Relaxed structures: P63/mmc MoS2(0001) on Pnma BaBr2(001)

9 cells of MoS2(0001) on 2 of BaBr2(001), with [11-20] along [1-10]; the film is strained by +3.7% and −0.1% in the plane and −0.3% along its normal. The learned potential PET-MAD placed the film on the substrate, for up to three pairs of terminations. DFT then relaxed up to 6 Å on each side of the interface, with the rest of the substrate held and the rest of the film rigid, and the same atoms of each slab alone.

The interface (16 Ba, 32 Br, 36 Mo and 72 S atoms), relaxed in r2SCAN+rVV10:
156
Lattice="4.9392 8.2412 0 -4.9392 8.2412 0 0 0 56" pbc="T T F"
Br -1.239 8.108 6.766
Br 3.7 8.108 6.766
Br 1.228 2.95 7.537
Ba -3.71 6.218 7.523
Ba 1.229 6.218 7.523
Br 1.228 11.191 7.537
Br -1.238 5.208 9.225
Br -1.238 13.449 9.225
Ba -1.247 10.242 9.503
Ba 3.692 10.242 9.503
Br -3.71 8 10.198
Br 1.23 8 10.198
Br 1.235 3.889 11.748
Br 1.235 12.13 11.748
Ba -1.235 6.171 12.263
Ba -1.235 14.412 12.263
Br -1.235 9.427 12.748
Br 3.704 9.427 12.748
Br -3.704 7.056 14.133
Br 1.235 7.056 14.133
Ba 1.235 2.07 14.618
Ba 1.235 10.311 14.618
Br -1.235 4.352 15.134
Br -1.235 12.593 15.134
Br -1.235 8.473 16.71
Br 3.704 8.473 16.71
Ba -3.704 6.191 17.225
Ba 1.235 6.191 17.225
Br 1.235 2.935 17.71
Br 1.235 11.176 17.71
Br -1.235 5.306 19.095
Br -1.235 13.547 19.095
Ba -1.235 10.292 19.58
Ba 3.704 10.292 19.58
Br -3.704 8.01 20.096
Br 1.235 8.01 20.096
Br 1.23 3.838 21.578
Br 1.231 12.104 21.627
Ba -1.226 6.14 22.26
Ba 3.684 6.146 22.254
Br -1.199 9.318 22.628
Br 3.658 9.321 22.63
Br -3.709 7.028 24.281
Br 1.228 7.055 24.321
Ba -3.708 10.27 24.299
Ba 1.227 10.341 24.407
Br -1.188 4.07 24.794
Br -1.294 12.326 24.781
S 1.134 2.922 27.732
S -0.518 5.684 27.732
S 2.782 5.68 27.731
S -2.156 8.423 27.723
S 4.421 8.421 27.719
S 1.131 13.899 27.723
S 1.131 8.437 27.752
S -0.49 11.145 27.771
S 2.751 11.147 27.766
Mo -0.517 2.015 29.273
Mo -2.16 4.769 29.272
Mo 1.132 4.778 29.261
Mo -3.808 7.508 29.252
Mo -0.516 7.514 29.274
Mo 2.78 7.513 29.271
Mo -2.159 10.257 29.279
Mo 1.132 10.255 29.327
Mo -0.515 13.009 29.274
S 1.13 2.931 30.801
S -0.512 5.673 30.809
S 2.775 5.673 30.808
S -2.17 8.411 30.804
S 1.133 8.397 30.829
S 4.433 8.412 30.8
S -0.528 11.173 30.833
S 2.793 11.174 30.829
S 1.132 13.918 30.804
S -0.514 2.052 33.91
S -2.16 4.799 33.91
S 1.133 4.799 33.91
S -3.807 7.546 33.91
S -0.514 7.546 33.91
S 2.779 7.546 33.91
S -2.16 10.293 33.91
S 1.133 10.293 33.91
S -0.514 13.04 33.91
Mo 1.132 2.958 35.451
Mo -0.514 5.705 35.451
Mo 2.779 5.705 35.451
Mo -2.16 8.452 35.451
Mo 1.132 8.452 35.451
Mo 4.425 8.452 35.451
Mo -0.514 11.199 35.451
Mo 2.779 11.199 35.451
Mo 1.132 13.946 35.451
S -0.515 2.053 36.992
S -2.162 4.8 36.992
S 1.131 4.8 36.992
S -3.808 7.547 36.992
S -0.515 7.547 36.992
S 2.778 7.547 36.992
S -2.162 10.294 36.992
S 1.131 10.294 36.992
S -0.515 13.041 36.992
S 1.132 2.962 40.091
S -0.514 5.709 40.091
S 2.779 5.709 40.091
S -2.16 8.456 40.091
S 1.132 8.456 40.091
S 4.425 8.456 40.091
S -0.514 11.203 40.091
S 2.779 11.203 40.091
S 1.132 13.95 40.091
Mo -0.513 2.056 41.632
Mo -2.16 4.803 41.632
Mo 1.133 4.803 41.632
Mo -3.806 7.55 41.632
Mo -0.513 7.55 41.632
Mo 2.78 7.55 41.632
Mo -2.16 10.297 41.632
Mo 1.133 10.297 41.632
Mo -0.513 13.044 41.632
S 1.133 2.962 43.173
S -0.513 5.709 43.173
S 2.78 5.709 43.173
S -2.16 8.456 43.173
S 1.133 8.456 43.173
S 4.426 8.456 43.173
S -0.513 11.203 43.173
S 2.78 11.203 43.173
S 1.133 13.95 43.173
S -0.511 2.039 46.22
S -2.158 4.786 46.22
S 1.135 4.786 46.22
S -3.804 7.534 46.22
S -0.511 7.534 46.22
S 2.782 7.534 46.22
S -2.158 10.28 46.22
S 1.135 10.28 46.22
S -0.511 13.028 46.22
Mo 1.135 2.945 47.761
Mo -0.511 5.692 47.761
Mo 2.781 5.692 47.761
Mo -2.158 8.439 47.761
Mo 1.135 8.439 47.761
Mo 4.428 8.439 47.761
Mo -0.511 11.186 47.761
Mo 2.781 11.186 47.761
Mo 1.135 13.933 47.761
S -0.511 2.04 49.302
S -2.158 4.787 49.302
S 1.135 4.787 49.302
S -3.804 7.534 49.302
S -0.511 7.534 49.302
S 2.781 7.534 49.302
S -2.158 10.281 49.302
S 1.135 10.281 49.302
S -0.511 13.028 49.302

The strained slab of P63/mmc MoS2(0001) alone (36 Mo and 72 S atoms), relaxed in r2SCAN+rVV10:
108
Lattice="4.9392 8.2412 0 -4.9392 8.2412 0 0 0 34.56" pbc="T T F"
S 1.132 2.923 6.506
S -0.514 5.67 6.506
S 2.779 5.67 6.506
S -2.161 8.417 6.506
S 1.132 8.417 6.506
S 4.425 8.417 6.506
S -0.514 11.164 6.506
S 2.779 11.164 6.506
S 1.132 13.911 6.506
Mo -0.514 2.018 8.042
Mo -2.16 4.765 8.042
Mo 1.132 4.765 8.042
Mo -3.807 7.512 8.042
Mo -0.514 7.512 8.042
Mo 2.779 7.512 8.042
Mo -2.161 10.259 8.042
Mo 1.132 10.259 8.042
Mo -0.514 13.006 8.042
S 1.132 2.922 9.579
S -0.514 5.669 9.579
S 2.779 5.669 9.579
S -2.161 8.416 9.579
S 1.132 8.416 9.579
S 4.425 8.416 9.579
S -0.514 11.163 9.579
S 2.779 11.163 9.579
S 1.132 13.91 9.579
S -0.515 2.008 12.649
S -2.161 4.755 12.649
S 1.132 4.755 12.649
S -3.808 7.502 12.649
S -0.515 7.502 12.649
S 2.778 7.502 12.649
S -2.161 10.249 12.649
S 1.132 10.249 12.649
S -0.515 12.996 12.649
Mo 1.131 2.914 14.19
Mo -0.515 5.661 14.19
Mo 2.778 5.661 14.19
Mo -2.162 8.408 14.19
Mo 1.131 8.408 14.19
Mo 4.424 8.408 14.19
Mo -0.515 11.155 14.19
Mo 2.778 11.155 14.19
Mo 1.131 13.902 14.19
S -0.516 2.008 15.731
S -2.163 4.755 15.731
S 1.13 4.755 15.731
S -3.809 7.502 15.731
S -0.516 7.502 15.731
S 2.777 7.502 15.731
S -2.163 10.249 15.731
S 1.13 10.249 15.731
S -0.516 12.996 15.731
S 1.131 2.917 18.83
S -0.515 5.664 18.83
S 2.778 5.664 18.83
S -2.162 8.412 18.83
S 1.131 8.412 18.83
S 4.424 8.412 18.83
S -0.515 11.159 18.83
S 2.778 11.159 18.83
S 1.131 13.906 18.83
Mo -0.514 2.011 20.371
Mo -2.161 4.758 20.371
Mo 1.132 4.758 20.371
Mo -3.807 7.505 20.371
Mo -0.514 7.505 20.371
Mo 2.779 7.505 20.371
Mo -2.161 10.252 20.371
Mo 1.132 10.252 20.371
Mo -0.514 12.999 20.371
S 1.132 2.917 21.912
S -0.514 5.664 21.912
S 2.779 5.664 21.912
S -2.161 8.412 21.912
S 1.132 8.412 21.912
S 4.425 8.412 21.912
S -0.514 11.159 21.912
S 2.779 11.159 21.912
S 1.132 13.906 21.912
S -0.512 1.995 24.959
S -2.159 4.742 24.959
S 1.134 4.742 24.959
S -3.805 7.489 24.959
S -0.512 7.489 24.959
S 2.781 7.489 24.959
S -2.159 10.236 24.959
S 1.134 10.236 24.959
S -0.512 12.983 24.959
Mo 1.134 2.901 26.5
Mo -0.513 5.648 26.5
Mo 2.78 5.648 26.5
Mo -2.159 8.395 26.5
Mo 1.134 8.395 26.5
Mo 4.427 8.395 26.5
Mo -0.512 11.142 26.5
Mo 2.78 11.142 26.5
Mo 1.134 13.889 26.5
S -0.512 1.996 28.041
S -2.159 4.743 28.041
S 1.134 4.743 28.041
S -3.805 7.49 28.041
S -0.512 7.49 28.041
S 2.78 7.49 28.041
S -2.159 10.237 28.041
S 1.134 10.237 28.041
S -0.512 12.984 28.041
